Relaxed structures from a DFT study of these cases:
- MoOCl4 adsorbed on a disordered RuO2 layer on Ru(0001), with 3.8 OH per nm² (a model of ruthenium's native oxide)
- the reaction O-H* + MoOCl4 → O-MoOCl3* + HCl on a disordered RuO2 layer on Ru(0001), with 3.8 OH per nm² (a model of ruthenium's native oxide)
- the reaction MoOCl4 → MoOCl3* + Cl* on a disordered RuO2 layer on Ru(0001), with 3.8 OH per nm² (a model of ruthenium's native oxide)
- the reaction MoOCl4 → MoCl4* + O* on a disordered RuO2 layer on Ru(0001), with 3.8 OH per nm² (a model of ruthenium's native oxide)

They can include metastable forms and reference structures, such as a clean host or a free molecule. Learned potentials proposed many of the starting structures, and made any amorphous part.

A slab (H6O35Ru91, net moment 1.7 μB), relaxed in r2SCAN+rVV10 with the first 25 atoms held:
132
Lattice="13.485 0 0 -6.7425 11.6784 0 0 0 27.5" pbc="T T F"
Ru 1.348 0.779 6
Ru 4.045 0.779 6
Ru 6.742 0.779 6
Ru 9.44 0.779 6
Ru 12.136 0.779 6
Ru 0 3.114 6
Ru 2.697 3.114 6
Ru 5.394 3.114 6
Ru 8.091 3.114 6
Ru 10.788 3.114 6
Ru -1.348 5.45 6
Ru 1.348 5.45 6
Ru 4.045 5.45 6
Ru 6.742 5.45 6
Ru 9.44 5.45 6
Ru -2.697 7.786 6
Ru 0 7.786 6
Ru 2.697 7.786 6
Ru 5.394 7.786 6
Ru 8.091 7.786 6
Ru -4.045 10.121 6
Ru -1.348 10.121 6
Ru 1.348 10.121 6
Ru 4.045 10.121 6
Ru 6.742 10.121 6
Ru 10.797 1.526 8.039
Ru -1.343 3.909 8.021
Ru 1.339 3.89 8.036
Ru 6.752 3.866 8.037
Ru 9.421 3.879 8.016
Ru -2.682 6.23 8.03
Ru -0.03 6.242 8.038
Ru 2.709 6.237 8.035
Ru 5.392 6.236 8.045
Ru 8.094 6.253 8.032
Ru -1.364 8.567 8.043
Ru 1.345 8.567 8.034
Ru 6.744 8.553 8.028
Ru -5.376 10.914 8.042
Ru -2.706 10.912 8.043
Ru 0.003 1.543 8.075
Ru 5.388 1.546 8.053
Ru 8.09 1.544 8.078
Ru 2.677 1.572 8.093
Ru 4.026 3.887 8.056
Ru -4.045 8.551 8.062
Ru 4.075 8.59 8.075
Ru 0.002 10.905 8.066
Ru 2.708 10.873 8.075
Ru 5.395 10.918 8.083
Ru 10.753 3.056 10.012
Ru 6.76 5.435 10.036
Ru 9.43 5.426 10.03
Ru 1.317 5.526 10.026
Ru 5.493 3.06 10.095
Ru -0.078 3.195 10.075
Ru 4.058 5.481 10.11
Ru -2.715 7.729 10.116
Ru -0.05 7.803 10.1
Ru 2.749 7.791 10.088
Ru 1.249 10.025 10.123
Ru -3.959 10.068 10.127
Ru -1.297 10.125 10.115
Ru 6.814 10.211 10.065
Ru 6.676 0.724 10.19
Ru 1.326 0.822 10.197
Ru 9.48 0.834 10.184
Ru 12.185 0.818 10.202
Ru 4.02 0.898 10.184
Ru 8.143 3.038 10.177
Ru 2.508 3.145 10.201
Ru -1.33 5.437 10.193
Ru 5.405 7.709 10.178
Ru 8.136 7.787 10.163
Ru 4.233 10.069 10.285
O 2.567 10.715 11.379
O 9.657 2.444 11.58
O -0.734 4.257 11.82
O 9.432 5.062 11.928
O 6.721 5.196 11.949
O -2.972 9.795 11.925
O 5.857 3.021 12.014
O 1.038 6.107 11.968
O 6.342 0.429 12.101
O 3.933 1.425 12.086
O 2.856 7.987 12.08
O 1.29 1.017 12.226
O 11.978 1.188 12.239
Ru 4.008 3.434 12.234
O 2.099 3.484 12.174
O 3.944 5.431 12.196
O 5.542 7.508 12.168
O 5.039 10.029 12.227
O 8.28 7.57 12.276
Ru 6.758 8.972 12.274
Ru 6.5 11.399 12.386
Ru -3.922 11.555 12.401
Ru 7.273 2.013 12.732
Ru -2.261 5.457 12.748
Ru -0.457 7.483 12.684
Ru -3.197 7.934 12.69
Ru 1.523 9.349 12.651
Ru -1.014 10.293 12.777
O -5.433 10.293 12.911
Ru 0.744 4.575 13.175
Ru 8.062 5.721 13.184
Ru 2.492 6.464 13.227
O 8.709 0.731 13.342
Ru 5.559 5.95 13.336
Ru 9.552 2.516 13.628
O 8.005 3.688 13.659
O -1.644 8.595 13.665
O 10.994 3.856 13.835
O -0.661 5.859 13.815
O -3.583 6.389 13.847
O 1.134 7.82 13.82
O 0.515 10.391 13.846
O -2.547 11.228 13.922
Ru 12.045 2.114 13.951
H 8.425 0.212 14.114
O 0.119 3.024 14.052
H 4.526 0.43 14.157
O 4.839 4.158 14.215
O 12.927 0.302 14.396
O 4.112 6.91 14.42
H 5.551 3.579 14.52
O 2.106 5.007 14.637
O 6.939 6.445 14.559
H 2.867 4.399 14.67
H 5.542 11.436 14.868
O 10.563 1.722 15.01
H 3.979 6.527 15.297

A slab (H6O35Ru91, net moment 1.6 μB), relaxed in r2SCAN+rVV10 with the first 25 atoms held:
132
Lattice="13.485 0 0 -6.7425 11.6784 0 0 0 27.5" pbc="T T F"
Ru 1.348 0.779 6
Ru 4.045 0.779 6
Ru 6.742 0.779 6
Ru 9.44 0.779 6
Ru 12.136 0.779 6
Ru 0 3.114 6
Ru 2.697 3.114 6
Ru 5.394 3.114 6
Ru 8.091 3.114 6
Ru 10.788 3.114 6
Ru -1.348 5.45 6
Ru 1.348 5.45 6
Ru 4.045 5.45 6
Ru 6.742 5.45 6
Ru 9.44 5.45 6
Ru -2.697 7.786 6
Ru 0 7.786 6
Ru 2.697 7.786 6
Ru 5.394 7.786 6
Ru 8.091 7.786 6
Ru -4.045 10.121 6
Ru -1.348 10.121 6
Ru 1.348 10.121 6
Ru 4.045 10.121 6
Ru 6.742 10.121 6
Ru 10.797 1.526 8.039
Ru -1.343 3.909 8.022
Ru 1.339 3.89 8.036
Ru 6.752 3.866 8.037
Ru 9.422 3.88 8.016
Ru -2.682 6.23 8.03
Ru -0.03 6.242 8.038
Ru 2.708 6.237 8.035
Ru 5.392 6.235 8.044
Ru 8.094 6.253 8.032
Ru -1.364 8.567 8.043
Ru 1.345 8.567 8.034
Ru 6.743 8.553 8.028
Ru -5.376 10.914 8.042
Ru -2.706 10.912 8.043
Ru 0.003 1.543 8.074
Ru 5.389 1.546 8.055
Ru 8.09 1.544 8.077
Ru 2.678 1.573 8.092
Ru 4.026 3.887 8.056
Ru -4.045 8.551 8.062
Ru 4.075 8.59 8.074
Ru 0.002 10.906 8.066
Ru 2.708 10.873 8.075
Ru 5.395 10.918 8.083
Ru 10.753 3.056 10.012
Ru 6.76 5.435 10.036
Ru 9.429 5.425 10.03
Ru 1.317 5.525 10.026
Ru 5.491 3.061 10.096
Ru -0.078 3.195 10.075
Ru 4.058 5.481 10.11
Ru -2.714 7.729 10.116
Ru -0.051 7.803 10.1
Ru 2.749 7.792 10.088
Ru 1.248 10.025 10.122
Ru -3.958 10.068 10.128
Ru -1.297 10.125 10.114
Ru 6.814 10.214 10.066
Ru 6.676 0.726 10.194
Ru 1.327 0.821 10.193
Ru 9.48 0.834 10.184
Ru 12.186 0.817 10.203
Ru 4.019 0.897 10.184
Ru 8.144 3.038 10.176
Ru 2.509 3.146 10.201
Ru -1.33 5.438 10.193
Ru 5.404 7.708 10.179
Ru 8.137 7.786 10.163
Ru 4.234 10.068 10.285
O 2.568 10.714 11.377
O 9.657 2.442 11.578
O -0.736 4.255 11.82
O 9.43 5.06 11.928
O 6.72 5.194 11.948
O -2.976 9.793 11.928
O 5.855 3.02 12.014
O 1.036 6.105 11.968
O 6.336 0.426 12.103
O 3.931 1.422 12.087
O 2.855 7.985 12.08
O 1.288 1.012 12.223
O 11.975 1.185 12.241
Ru 4.006 3.43 12.237
O 2.098 3.481 12.174
O 3.943 5.428 12.196
O 5.541 7.506 12.167
O 5.036 10.026 12.228
O 8.278 7.568 12.276
Ru 6.756 8.97 12.272
Ru 6.497 11.396 12.388
Ru -3.924 11.553 12.404
Ru 1.522 9.347 12.65
Ru 7.272 2.01 12.727
Ru -2.263 5.455 12.748
Ru -0.459 7.481 12.683
Ru -3.2 7.932 12.691
Ru -1.017 10.29 12.777
O -5.436 10.292 12.912
Ru 0.743 4.572 13.174
Ru 8.06 5.718 13.184
Ru 2.49 6.461 13.226
O 8.708 0.728 13.338
Ru 5.557 5.947 13.336
Ru 9.548 2.513 13.626
O 8.002 3.685 13.656
O -1.646 8.592 13.665
O 10.991 3.853 13.833
O -0.663 5.857 13.815
O -3.585 6.386 13.847
O 1.132 7.817 13.818
O 0.514 10.388 13.844
O -2.549 11.225 13.923
Ru 12.042 2.112 13.952
H 8.423 0.21 14.11
O 0.117 3.023 14.052
H 4.525 0.425 14.159
O 4.838 4.156 14.217
O 12.928 0.303 14.399
O 4.11 6.908 14.419
H 5.551 3.578 14.521
O 2.104 5.005 14.637
O 6.938 6.443 14.559
H 2.865 4.396 14.67
H 5.545 11.436 14.874
O 10.559 1.717 15.008
H 3.978 6.525 15.297

A slab (Cl3H5MoO36Ru91, net moment 1.2 μB), relaxed in r2SCAN+rVV10 with the first 25 atoms held:
136
Lattice="13.485 0 0 -6.7425 11.6784 0 0 0 27.5" pbc="T T F"
Ru 1.348 0.779 6
Ru 4.045 0.779 6
Ru 6.742 0.779 6
Ru 9.44 0.779 6
Ru 12.136 0.779 6
Ru 0 3.114 6
Ru 2.697 3.114 6
Ru 5.394 3.114 6
Ru 8.091 3.114 6
Ru 10.788 3.114 6
Ru -1.348 5.45 6
Ru 1.348 5.45 6
Ru 4.045 5.45 6
Ru 6.742 5.45 6
Ru 9.44 5.45 6
Ru -2.697 7.786 6
Ru 0 7.786 6
Ru 2.697 7.786 6
Ru 5.394 7.786 6
Ru 8.091 7.786 6
Ru -4.045 10.121 6
Ru -1.348 10.121 6
Ru 1.348 10.121 6
Ru 4.045 10.121 6
Ru 6.742 10.121 6
Ru 10.798 1.53 8.043
Ru -1.343 3.903 8.024
Ru 1.337 3.893 8.029
Ru 9.424 3.885 8.004
Ru -2.68 6.232 8.023
Ru -0.026 6.241 8.033
Ru 2.72 6.23 8.047
Ru 8.084 6.249 8.03
Ru -1.357 8.572 8.045
Ru 1.35 8.563 8.034
Ru 6.739 8.556 8.024
Ru -5.377 10.911 8.04
Ru -2.706 10.905 8.044
Ru 0.002 1.541 8.074
Ru 8.088 1.542 8.069
Ru 2.679 1.576 8.079
Ru 5.395 1.563 8.059
Ru 4.04 3.884 8.076
Ru 6.74 3.871 8.055
Ru 5.391 6.223 8.057
Ru -4.045 8.551 8.051
Ru 4.076 8.586 8.076
Ru -0.001 10.9 8.065
Ru 2.708 10.874 8.082
Ru 5.396 10.919 8.083
Ru 10.73 3.061 10.019
Ru 9.441 5.436 10.012
Ru 1.323 5.526 10.024
Ru 4.036 0.883 10.137
Ru 8.146 3.049 10.131
Ru -0.065 3.192 10.067
Ru 6.768 5.426 10.065
Ru -2.708 7.735 10.101
Ru -0.039 7.797 10.097
Ru 2.761 7.783 10.098
Ru 8.14 7.778 10.139
Ru 1.247 10.019 10.125
Ru -3.977 10.074 10.112
Ru -1.3 10.131 10.133
Ru 6.818 10.236 10.071
Ru 6.699 0.731 10.158
Ru 1.334 0.815 10.185
Ru 9.47 0.845 10.175
Ru 12.189 0.819 10.211
Ru 5.503 3.063 10.171
Ru 2.517 3.157 10.18
Ru -1.326 5.44 10.173
Ru 4.079 5.452 10.161
Ru 5.396 7.688 10.177
Ru 4.238 10.057 10.277
O 2.587 10.732 11.359
O 9.58 2.46 11.587
O -0.722 4.265 11.796
O 9.508 5.101 11.912
O -2.853 9.829 11.863
O 3.937 1.322 12.039
O 6.803 5.187 12.004
O 1.085 6.127 11.963
O 6.444 0.459 12.081
O 5.81 3.027 12.142
O 2.031 3.463 12.125
O 5.53 7.471 12.145
O 2.925 7.957 12.078
O 1.281 0.985 12.23
O 11.961 1.174 12.248
O 8.353 7.618 12.197
O 5.024 9.996 12.229
Ru 3.918 3.286 12.301
O 4.045 5.305 12.339
Ru 6.75 8.945 12.256
Ru 6.482 11.376 12.387
Ru -3.944 11.497 12.398
Ru 1.614 9.352 12.64
Ru -2.201 5.507 12.734
Ru -0.38 7.525 12.682
Ru -3.113 7.988 12.66
Ru -0.914 10.33 12.788
Ru 7.287 2.04 12.852
O -5.452 10.253 12.908
Ru 0.737 4.607 13.154
Ru 8.175 5.8 13.18
Ru 2.552 6.445 13.242
O 8.806 0.789 13.352
Ru 5.705 6.001 13.397
Ru 9.6 2.585 13.647
O 8.16 3.823 13.723
O -1.569 8.635 13.654
O 11.058 3.898 13.818
O -0.617 5.908 13.814
O -3.494 6.465 13.839
O 1.22 7.83 13.809
O 0.623 10.409 13.832
Ru 12.088 2.129 13.942
O -2.548 11.16 13.894
O 0.14 3.052 14.067
H 8.607 0.273 14.152
H 4.469 0.338 14.254
O 12.964 0.326 14.397
O 3.696 2.908 14.441
O 4.17 6.916 14.419
O 7.168 6.745 14.463
O 1.95 5.108 14.679
H 2.552 4.37 14.848
O 5.718 4.557 14.751
H 5.612 11.476 14.929
Cl 6.466 1.623 14.985
O 10.617 1.789 15.026
H 4.048 6.594 15.326
Mo 4.874 3.326 15.66
Cl 3.873 4.904 17.024
Cl 4.909 1.959 17.549

A slab (Cl3H5MoO36Ru91, net moment 1 μB), relaxed in r2SCAN+rVV10 with the first 25 atoms held:
136
Lattice="13.485 0 0 -6.7425 11.6784 0 0 0 27.5" pbc="T T F"
Ru 1.348 0.779 6
Ru 4.045 0.779 6
Ru 6.742 0.779 6
Ru 9.44 0.779 6
Ru 12.136 0.779 6
Ru 0 3.114 6
Ru 2.697 3.114 6
Ru 5.394 3.114 6
Ru 8.091 3.114 6
Ru 10.788 3.114 6
Ru -1.348 5.45 6
Ru 1.348 5.45 6
Ru 4.045 5.45 6
Ru 6.742 5.45 6
Ru 9.44 5.45 6
Ru -2.697 7.786 6
Ru 0 7.786 6
Ru 2.697 7.786 6
Ru 5.394 7.786 6
Ru 8.091 7.786 6
Ru -4.045 10.121 6
Ru -1.348 10.121 6
Ru 1.348 10.121 6
Ru 4.045 10.121 6
Ru 6.742 10.121 6
Ru 5.389 1.559 8.046
Ru 1.34 3.89 8.035
Ru 6.737 3.883 8.023
Ru 9.428 3.892 8.023
Ru -2.676 6.229 8.024
Ru -0.025 6.238 8.033
Ru 2.724 6.23 8.04
Ru 8.095 6.252 8.035
Ru -1.351 8.566 8.045
Ru 1.353 8.562 8.033
Ru 6.746 8.559 8.025
Ru -5.378 10.918 8.04
Ru -2.703 10.905 8.048
Ru 0 1.546 8.074
Ru 8.091 1.524 8.05
Ru 10.787 1.537 8.07
Ru 2.683 1.575 8.09
Ru -1.356 3.896 8.059
Ru 4.038 3.886 8.062
Ru 5.4 6.23 8.05
Ru -4.043 8.552 8.052
Ru 4.08 8.593 8.072
Ru -0.001 10.887 8.065
Ru 2.711 10.877 8.087
Ru 5.392 10.923 8.082
Ru 8.136 3.042 10.047
Ru 9.457 5.434 10.033
Ru 1.335 5.528 10.023
Ru 6.712 0.723 10.119
Ru 5.557 3.049 10.14
Ru 10.732 3.092 10.056
Ru -0.037 3.187 10.083
Ru 6.78 5.428 10.052
Ru 4.091 5.474 10.14
Ru -2.701 7.733 10.102
Ru -0.026 7.789 10.102
Ru 2.763 7.788 10.081
Ru 1.246 10.011 10.139
Ru -3.981 10.072 10.106
Ru -1.302 10.121 10.143
Ru 6.816 10.246 10.065
Ru 1.32 0.836 10.197
Ru 12.177 0.822 10.21
Ru 4.051 0.887 10.159
Ru 9.437 0.861 10.194
Ru 2.536 3.15 10.194
Ru -1.306 5.434 10.198
Ru 5.412 7.706 10.164
Ru 8.148 7.785 10.153
Ru 4.238 10.075 10.288
O 2.57 10.743 11.398
O 9.02 2.276 11.747
O -0.668 4.255 11.816
O -2.836 9.856 11.846
O 9.519 5.034 11.938
O 6.815 5.195 11.985
O 1.131 6.095 11.971
O 6.595 0.491 12.086
O 4.015 1.369 12.072
O 5.958 3.011 12.082
O 5.575 7.505 12.132
O 2.905 7.99 12.057
O 1.305 1.019 12.234
Ru 4.057 3.351 12.205
O 2.154 3.459 12.165
O 8.348 7.612 12.22
O 5.053 10.023 12.227
O 11.945 1.198 12.26
O 4.056 5.366 12.27
Ru 6.782 8.978 12.252
Ru 6.502 11.408 12.384
Ru -3.911 11.541 12.377
Ru -2.185 5.482 12.747
Ru -0.351 7.487 12.668
Ru -3.109 7.994 12.652
Ru 1.617 9.384 12.682
Ru -0.912 10.396 12.794
O -5.413 10.296 12.883
Ru 7.359 2.053 13.022
Ru 0.819 4.576 13.171
Ru 8.167 5.772 13.194
Ru 2.587 6.469 13.23
Ru 5.677 6.013 13.35
O -1.544 8.636 13.598
O 8.731 0.796 13.807
O 11.093 3.892 13.835
O -0.57 5.879 13.799
O -3.486 6.457 13.819
O 1.223 7.824 13.814
Ru 9.6 2.604 13.903
O 8.115 3.846 13.878
O 0.558 10.369 13.868
O -2.579 11.148 13.899
Ru 12.112 2.132 13.974
O 0.184 3.027 14.053
H 4.438 0.313 14.299
O 12.978 0.314 14.399
O 4.197 7.009 14.372
O 7.122 6.635 14.508
O 5.23 4.48 14.589
H 8.451 0.439 14.665
H 2.873 4.38 14.744
O 2.161 5.031 14.652
Cl 6.053 1.671 14.942
H 5.622 11.454 14.915
O 10.756 1.849 15.193
H 4.118 6.751 15.302
Mo 5.702 3.911 16.219
O 4.402 3.109 16.888
Cl 7.737 3.441 17.147
Cl 5.549 5.944 17.252

A slab (H6O35Ru91, net moment 2.4 μB), relaxed in r2SCAN+rVV10 with the first 25 atoms held:
132
Lattice="13.485 0 0 -6.7425 11.6784 0 0 0 27.5" pbc="T T F"
Ru 1.348 0.779 6
Ru 4.045 0.779 6
Ru 6.742 0.779 6
Ru 9.44 0.779 6
Ru 12.136 0.779 6
Ru 0 3.114 6
Ru 2.697 3.114 6
Ru 5.394 3.114 6
Ru 8.091 3.114 6
Ru 10.788 3.114 6
Ru -1.348 5.45 6
Ru 1.348 5.45 6
Ru 4.045 5.45 6
Ru 6.742 5.45 6
Ru 9.44 5.45 6
Ru -2.697 7.786 6
Ru 0 7.786 6
Ru 2.697 7.786 6
Ru 5.394 7.786 6
Ru 8.091 7.786 6
Ru -4.045 10.121 6
Ru -1.348 10.121 6
Ru 1.348 10.121 6
Ru 4.045 10.121 6
Ru 6.742 10.121 6
Ru 5.381 1.554 8.04
Ru 1.348 3.889 8.039
Ru 6.741 3.882 8.024
Ru 9.435 3.892 8.022
Ru -2.677 6.23 8.026
Ru -0.023 6.24 8.036
Ru 2.719 6.236 8.035
Ru 5.401 6.238 8.046
Ru 8.097 6.255 8.037
Ru -1.357 8.563 8.042
Ru 1.352 8.562 8.034
Ru 6.746 8.557 8.03
Ru -5.375 10.919 8.041
Ru -2.706 10.909 8.045
Ru 0.004 1.544 8.078
Ru 8.091 1.526 8.05
Ru 10.785 1.539 8.071
Ru 2.68 1.573 8.098
Ru -1.354 3.897 8.053
Ru 4.032 3.889 8.055
Ru -4.044 8.553 8.059
Ru 4.079 8.595 8.076
Ru -0.003 10.888 8.058
Ru 2.716 10.88 8.087
Ru 5.389 10.923 8.083
Ru 8.14 3.051 10.038
Ru 6.773 5.427 10.042
Ru 9.451 5.427 10.037
Ru 1.335 5.528 10.024
Ru 6.696 0.718 10.108
Ru 5.525 3.046 10.112
Ru 10.746 3.095 10.054
Ru -0.038 3.187 10.085
Ru 4.081 5.482 10.112
Ru -2.707 7.731 10.108
Ru -0.034 7.797 10.101
Ru 2.762 7.791 10.086
Ru 1.249 10.017 10.13
Ru -3.965 10.068 10.119
Ru -1.296 10.117 10.126
Ru 6.815 10.237 10.064
Ru 1.32 0.836 10.213
Ru 12.173 0.825 10.207
Ru 4.043 0.894 10.184
Ru 9.424 0.855 10.205
Ru 2.556 3.155 10.21
Ru -1.308 5.432 10.194
Ru 5.416 7.716 10.176
Ru 8.146 7.79 10.167
Ru 4.235 10.08 10.293
O 2.557 10.746 11.402
O 8.943 2.227 11.798
O -0.692 4.246 11.812
O 9.475 4.998 11.94
O -2.905 9.814 11.887
O 5.993 2.977 12.024
O 6.781 5.177 11.964
O 1.087 6.102 11.964
O 6.553 0.452 12.069
O 4.01 1.4 12.091
O 2.889 7.991 12.074
O 1.31 1.036 12.237
O 2.192 3.477 12.178
O 4.006 5.409 12.205
O 5.58 7.508 12.156
O 5.059 10.034 12.23
O 11.947 1.203 12.258
Ru 4.107 3.399 12.257
O 8.316 7.581 12.256
Ru 6.784 8.982 12.263
Ru 6.509 11.417 12.382
Ru -3.902 11.558 12.385
Ru -2.221 5.447 12.741
Ru -0.406 7.48 12.679
Ru -3.151 7.947 12.665
Ru 1.569 9.365 12.667
Ru -0.954 10.325 12.763
O -5.41 10.31 12.89
Ru 7.347 1.998 12.962
Ru 0.806 4.569 13.162
Ru 8.117 5.72 13.199
Ru 2.545 6.461 13.219
Ru 5.615 5.954 13.332
O -1.598 8.612 13.63
O 8.698 0.751 13.83
O -0.609 5.853 13.794
O -3.536 6.402 13.825
O 1.183 7.816 13.815
Ru 9.569 2.561 13.912
O 8.047 3.773 13.889
O 11.056 3.87 13.851
O 0.534 10.369 13.858
O -2.529 11.205 13.915
Ru 12.09 2.124 13.979
O 0.17 3.017 14.033
H 4.495 0.403 14.212
O 4.945 4.173 14.241
O 12.96 0.301 14.4
O 4.162 6.918 14.408
O 6.99 6.495 14.544
H 5.688 3.674 14.608
O 2.163 4.999 14.626
H 8.426 0.35 14.667
H 2.922 4.39 14.656
H 5.582 11.434 14.882
O 10.731 1.817 15.197
H 4.031 6.543 15.288

A slab (Cl4H6MoO36Ru91, net moment 0.3 μB), relaxed in r2SCAN+rVV10 with the first 25 atoms held:
138
Lattice="13.485 0 0 -6.7425 11.6784 0 0 0 27.5" pbc="T T F"
Ru 1.348 0.779 6
Ru 4.045 0.779 6
Ru 6.742 0.779 6
Ru 9.44 0.779 6
Ru 12.136 0.779 6
Ru 0 3.114 6
Ru 2.697 3.114 6
Ru 5.394 3.114 6
Ru 8.091 3.114 6
Ru 10.788 3.114 6
Ru -1.348 5.45 6
Ru 1.348 5.45 6
Ru 4.045 5.45 6
Ru 6.742 5.45 6
Ru 9.44 5.45 6
Ru -2.697 7.786 6
Ru 0 7.786 6
Ru 2.697 7.786 6
Ru 5.394 7.786 6
Ru 8.091 7.786 6
Ru -4.045 10.121 6
Ru -1.348 10.121 6
Ru 1.348 10.121 6
Ru 4.045 10.121 6
Ru 6.742 10.121 6
Ru 5.39 1.56 8.044
Ru 1.339 3.891 8.033
Ru 6.741 3.886 8.026
Ru 9.427 3.89 8.024
Ru -2.676 6.23 8.022
Ru -0.024 6.239 8.031
Ru 2.727 6.228 8.04
Ru 8.091 6.252 8.042
Ru -1.351 8.568 8.043
Ru 1.352 8.564 8.033
Ru 6.748 8.56 8.025
Ru -5.379 10.918 8.04
Ru -2.703 10.904 8.046
Ru -0.002 1.545 8.07
Ru 8.091 1.526 8.055
Ru 10.786 1.535 8.071
Ru 2.682 1.576 8.085
Ru -1.358 3.895 8.057
Ru 4.039 3.889 8.06
Ru 5.403 6.225 8.059
Ru -4.044 8.552 8.052
Ru 4.079 8.594 8.067
Ru -0.001 10.889 8.067
Ru 2.71 10.877 8.085
Ru 5.391 10.923 8.082
Ru 9.455 5.437 10.029
Ru 1.335 5.529 10.02
Ru 6.707 0.728 10.123
Ru 4.047 0.891 10.15
Ru 8.14 3.042 10.059
Ru 5.551 3.059 10.134
Ru 10.732 3.09 10.056
Ru -0.04 3.185 10.078
Ru 6.784 5.435 10.077
Ru -2.697 7.736 10.097
Ru -0.028 7.789 10.099
Ru 2.763 7.787 10.075
Ru 1.245 10.012 10.143
Ru -3.988 10.078 10.104
Ru -1.304 10.12 10.145
Ru 6.815 10.246 10.066
Ru 1.322 0.833 10.186
Ru 12.177 0.822 10.21
Ru 9.436 0.858 10.2
Ru 2.534 3.151 10.185
Ru -1.304 5.434 10.195
Ru 4.099 5.472 10.157
Ru 5.414 7.706 10.157
Ru 8.153 7.789 10.161
Ru 4.235 10.074 10.288
O 2.566 10.741 11.405
O 9.029 2.242 11.76
O -0.664 4.244 11.806
O -2.817 9.874 11.838
O 9.508 5.049 11.93
O 6.831 5.263 12.03
O 1.134 6.085 11.967
O 2.894 7.981 12.04
O 6.568 0.508 12.093
O 4.009 1.375 12.052
O 5.958 3.057 12.063
O 2.148 3.453 12.144
O 5.561 7.501 12.112
O 1.301 1.01 12.226
Ru 4.05 3.354 12.204
O 8.365 7.629 12.242
O 5.049 10.016 12.226
O 11.942 1.194 12.26
O 4.12 5.356 12.302
Ru 6.779 8.97 12.255
Ru 6.497 11.402 12.384
Ru -3.909 11.543 12.383
Ru -3.079 8.004 12.63
Ru -2.176 5.473 12.73
Ru -0.339 7.478 12.666
Ru 1.62 9.374 12.684
Ru -0.901 10.41 12.795
O -5.417 10.298 12.879
Ru 7.323 2.076 13.018
Ru 0.824 4.559 13.154
Ru 8.211 5.807 13.204
Ru 2.606 6.455 13.218
Ru 5.721 6.078 13.415
O -1.526 8.64 13.59
O 8.137 3.837 13.803
O 11.083 3.878 13.801
O -0.563 5.862 13.79
O -3.453 6.477 13.795
O 1.238 7.804 13.814
O 8.641 0.818 13.886
Ru 9.578 2.598 13.903
O 0.562 10.359 13.87
O -2.559 11.167 13.885
Ru 12.104 2.125 13.969
O 0.176 3.019 14.053
H 4.485 0.343 14.259
O 4.183 7.035 14.3
O 12.974 0.313 14.396
O 2.311 4.887 14.537
O 7.162 6.747 14.645
H 8.346 0.51 14.756
Cl 5.801 1.905 14.811
H 5.634 11.452 14.931
O 5.837 4.863 15.065
O 10.746 1.841 15.183
H 5.526 3.937 15.161
H 4.158 6.969 15.286
H 1.961 5.175 15.392
Cl 9.044 5.039 16.31
Mo 6.863 5.778 16.564
Cl 4.795 6.937 17.101
O 6.478 4.475 17.521
Cl 7.736 7.461 17.857
